Relaxed crystal structures

Tm3Ir (Pnma), relaxed in r2SCAN:
{"group": "Pnma", "cell": {"a": 7.106, "b": 8.981, "c": 6.324}, "sites": [["Tm", "4c", 0.0359, 0.25, 0.1232], ["Tm", "8d", 0.1754, 0.0615, 0.6775], ["Ir", "4c", 0.3878, 0.25, 0.9644]]}

TmRu3B2 (P6/mmm), relaxed in r2SCAN:
{"group": "P6/mmm", "cell": {"a": 5.445, "c": 3.015}, "sites": [["Tm", "1a", 0, 0, 0], ["B", "2c", "1/3", "2/3", 0], ["Ru", "3g", 0.5, 0, 0.5]]}

TmRu3Si2 (P6/mmm), relaxed in r2SCAN:
{"group": "P6/mmm", "cell": {"a": 5.48, "c": 3.635}, "sites": [["Tm", "1a", 0, 0, 0], ["Ru", "3g", 0.5, 0, 0.5], ["Si", "2c", "1/3", "2/3", 0]]}

TmRh3Si2 (Imma), relaxed in r2SCAN:
{"group": "Imma", "cell": {"a": 7.118, "b": 9.51, "c": 5.499}, "sites": [["Tm", "4e", 0, 0.25, 0.3005], ["Rh", "4d", 0.25, 0.25, 0.75], ["Rh", "8f", 0.2863, 0, 0], ["Si", "8h", 0, 0.0778, 0.8074]]}

TmTi3Bi4 (Fmmm), relaxed in r2SCAN:
{"group": "Fmmm", "cell": {"a": 5.838, "b": 10.322, "c": 24.782}, "sites": [["Tm", "8i", 0, 0, 0.3048], ["Ti", "8i", 0, 0, 0.0933], ["Ti", "16j", 0.25, 0.25, 0.097], ["Bi", "16m", 0, 0.1571, 0.1908], ["Bi", "8i", 0, 0, 0.4296], ["Bi", "8h", 0, 0.1699, 0]]}

TmTi3Bi4 (Fmmm), relaxed in PBEsol:
{"group": "Fmmm", "cell": {"a": 5.781, "b": 10.2, "c": 24.486}, "sites": [["Tm", "8i", 0, 0, 0.3057], ["Ti", "8i", 0, 0, 0.0939], ["Ti", "16j", 0.25, 0.25, 0.0973], ["Bi", "16m", 0, 0.1585, 0.1918], ["Bi", "8i", 0, 0, 0.431], ["Bi", "8h", 0, 0.1694, 0]]}

TmMg8 (P-31m), relaxed in r2SCAN:
{"group": "P-31m", "cell": {"a": 8.883, "c": 3.082}, "sites": [["Tm", "1a", 0, 0, 0], ["Mg", "2c", "1/3", "2/3", 0], ["Mg", "6k", 0.3351, 0, 0.3946]]}

Li2TmMg6 (P-31m), relaxed in r2SCAN:
{"group": "P-31m", "cell": {"a": 8.809, "c": 3.075}, "sites": [["Tm", "1a", 0, 0, 0], ["Li", "2c", "1/3", "2/3", 0], ["Mg", "6k", 0.3385, 0, 0.3476]]}

Li2Mg7 (P-31m), relaxed in r2SCAN:
{"group": "P-31m", "cell": {"a": 8.57, "c": 3.038}, "sites": [["Mg", "1a", 0, 0, 0], ["Li", "2c", "1/3", "2/3", 0], ["Mg", "6k", 0.336, 0, 0.3054]]}

TmMg8 (C2/m), relaxed in r2SCAN:
{"group": "C2/m", "cell": {"a": 16.836, "b": 3.191, "c": 8.74, "beta": 115.48}, "sites": [["Tm", "2a", 0, 0, 0], ["Mg", "4i", 0.3306, 0, 0.0016], ["Mg", "4i", 0.1853, 0, 0.3348], ["Mg", "4i", 0.5198, 0, 0.3413], ["Mg", "4i", 0.8525, 0, 0.3326]]}

TmMg9 (P4/m), relaxed in r2SCAN:
{"group": "P4/m", "cell": {"a": 8.307, "c": 3.372}, "sites": [["Tm", "1a", 0, 0, 0], ["Mg", "1d", 0.5, 0.5, 0.5], ["Mg", "4j", 0.2113, 0.3798, 0], ["Mg", "4k", 0.3268, 0.0958, 0.5]]}

TmMg4Tl5 (P4/m), relaxed in r2SCAN:
{"group": "P4/m", "cell": {"a": 8.01, "c": 3.764}, "sites": [["Tm", "1a", 0, 0, 0], ["Tl", "1d", 0.5, 0.5, 0.5], ["Mg", "4j", 0.203, 0.4035, 0], ["Tl", "4k", 0.3077, 0.099, 0.5]]}

TmMg5Tl3 (Amm2), relaxed in r2SCAN:
{"group": "Amm2", "cell": {"a": 3.719, "b": 14.027, "c": 8.156}, "sites": [["Tm", "2b", 0.5, 0, 0.6], ["Mg", "4e", 0.5, 0.3095, 0.6814], ["Mg", "2a", 0, 0, 0.2563], ["Mg", "4d", 0, 0.1421, 0.8524], ["Tl", "4d", 0, 0.3298, -0.0092], ["Tl", "2b", 0.5, 0, -0.0183]]}

TmMg5In3 (Amm2), relaxed in r2SCAN:
{"group": "Amm2", "cell": {"a": 3.551, "b": 14.285, "c": 8.3}, "sites": [["Tm", "2b", 0.5, 0, 0.6], ["Mg", "4e", 0.5, 0.3121, 0.6681], ["Mg", "2a", 0, 0, 0.259], ["Mg", "4d", 0, 0.1449, 0.8391], ["In", "4d", 0, 0.3305, 0.9806], ["In", "2b", 0.5, 0, 0.9766]]}

TmMg5In3 (Amm2), relaxed in r2SCAN:
{"group": "Amm2", "cell": {"a": 3.5, "b": 14.381, "c": 8.346}, "sites": [["Tm", "2b", 0.5, 0, 0.6], ["Mg", "4e", 0.5, 0.3133, 0.6652], ["Mg", "2a", 0, 0, 0.2591], ["Mg", "4d", 0, 0.1461, 0.8363], ["In", "4d", 0, 0.3306, 0.9787], ["In", "2b", 0.5, 0, 0.9739]]}

TmMg5Tl3 (Amm2), relaxed in r2SCAN:
{"group": "Amm2", "cell": {"a": 4.419, "b": 12.906, "c": 7.494}, "sites": [["Tm", "2b", 0.5, 0, 0.6], ["Mg", "4e", 0.5, 0.2937, 0.7328], ["Mg", "2a", 0, 0, 0.2699], ["Mg", "4d", 0, 0.1229, 0.902], ["Tl", "4d", 0, 0.3288, 0.0294], ["Tl", "2b", 0.5, 0, 0.0289]]}

TmMg5Tl3 (I4mm), relaxed in r2SCAN:
{"group": "I4mm", "cell": {"a": 3.715, "c": 30.608}, "sites": [["Tm", "2a", 0, 0, 0], ["Tl", "2a", 0, 0, 0.5652], ["Mg", "2a", 0, 0, 0.1159], ["Mg", "2a", 0, 0, 0.6716], ["Tl", "2a", 0, 0, 0.2231], ["Mg", "2a", 0, 0, 0.7772], ["Mg", "2a", 0, 0, 0.3303], ["Mg", "2a", 0, 0, 0.8837], ["Tl", "2a", 0, 0, 0.4362]]}

TmMg5Tl3 (Fmm2), relaxed in r2SCAN:
{"group": "Fmm2", "cell": {"a": 4.827, "b": 15.799, "c": 11.292}, "sites": [["Tm", "4a", 0, 0, 0], ["Tl", "8c", 0, 0.361, -0.0134], ["Tl", "4a", 0, 0, 0.6929], ["Mg", "4a", 0, 0, 0.3057], ["Mg", "8c", 0, 0.1854, 0.1354], ["Mg", "8c", 0, 0.1781, 0.8369]]}
